Relaxed structures: Ge/Si0.15625Ge0.84375 on Si0.25Ge0.75(001)

Each layer is strained to the substrate's lattice, and an alloy is one quasirandom cell.

A superlattice of the two layers (Ge88Si8), relaxed in r2SCAN:
96
Lattice="7.9139 0 0 0 7.9139 0 0 0 33.9519" pbc="T T T"
Ge 3.962 0.03 0.7
Ge 7.91 0.007 0.727
Ge 3.962 3.928 0.688
Ge 7.91 3.95 0.725
Ge 1.986 0.011 2.132
Ge 5.928 0.005 2.141
Ge 1.988 3.947 2.128
Ge 5.926 3.952 2.137
Ge 1.984 5.935 3.547
Ge 1.981 1.979 3.564
Ge 5.933 1.979 3.565
Ge 5.93 5.935 3.557
Ge 0 1.979 4.984
Ge 3.957 1.979 4.988
Ge 0.002 5.935 4.975
Ge 3.955 5.935 4.982
Ge 0.001 3.959 6.405
Ge 3.956 3.958 6.408
Ge 0.001 7.912 6.405
Ge 3.956 7.913 6.408
Ge 1.978 -0.001 7.831
Ge 1.978 3.957 7.831
Ge 5.936 3.958 7.83
Ge 5.936 7.913 7.83
Ge 1.978 1.979 9.254
Ge 5.935 1.979 9.254
Ge 1.978 5.935 9.254
Ge 5.935 5.935 9.254
Ge 0 1.979 10.678
Ge 3.956 1.98 10.68
Ge 0 5.935 10.676
Ge 3.956 5.934 10.678
Ge 0 3.958 12.102
Ge 3.956 3.958 12.107
Ge 0 7.913 12.099
Ge 3.956 7.912 12.101
Ge 1.974 3.96 13.533
Ge 5.939 3.958 13.529
Ge 1.977 7.911 13.525
Ge 5.936 7.913 13.522
Ge 1.974 1.974 14.949
Ge 5.939 1.974 14.946
Ge 1.972 5.94 14.963
Ge 5.941 5.94 14.952
Ge 3.957 1.977 16.362
Ge 7.913 1.953 16.378
Ge 3.963 5.937 16.373
Ge 7.907 5.96 16.399
Ge 3.962 0.005 17.789
Si 7.908 0.012 17.784
Ge 7.907 3.945 17.786
Ge 3.962 3.952 17.788
Ge 1.946 0.008 19.17
Ge 5.967 0.034 19.196
Ge 5.937 3.924 19.221
Ge 1.975 3.95 19.196
Ge 1.993 1.973 20.62
Si 5.923 1.974 20.62
Ge 1.963 5.941 20.593
Ge 5.95 5.942 20.595
Si 3.984 1.975 21.968
Ge 7.887 1.979 22.021
Ge -0.001 5.936 22.044
Ge 3.957 5.94 21.986
Ge 3.962 0.031 23.373
Si 7.911 0.005 23.396
Ge 3.963 3.927 23.373
Si 7.911 3.952 23.397
Ge 1.955 0.008 24.773
Ge 5.961 0.004 24.779
Ge 1.951 3.949 24.78
Ge 5.965 3.953 24.787
Ge 1.964 1.974 26.209
Ge 5.95 1.974 26.209
Ge 1.968 5.94 26.203
Ge 5.946 5.94 26.203
Ge 0 1.95 27.648
Ge 3.957 1.978 27.606
Ge 3.962 5.936 27.611
Ge 7.91 5.962 27.654
Ge 3.962 0.004 29.03
Si 7.909 0.008 29.045
Ge 7.909 3.948 29.046
Ge 3.962 3.953 29.031
Ge 1.955 0.007 30.422
Ge 5.959 0.033 30.446
Ge 1.983 3.95 30.448
Ge 5.93 3.924 30.472
Ge 1.974 5.941 31.844
Ge 5.939 5.941 31.845
Ge 2.006 1.972 31.871
Si 5.911 1.973 31.869
Si 3.984 1.971 33.236
Ge 7.887 1.978 33.243
Ge 3.957 5.943 33.256
Ge 7.913 5.936 33.27
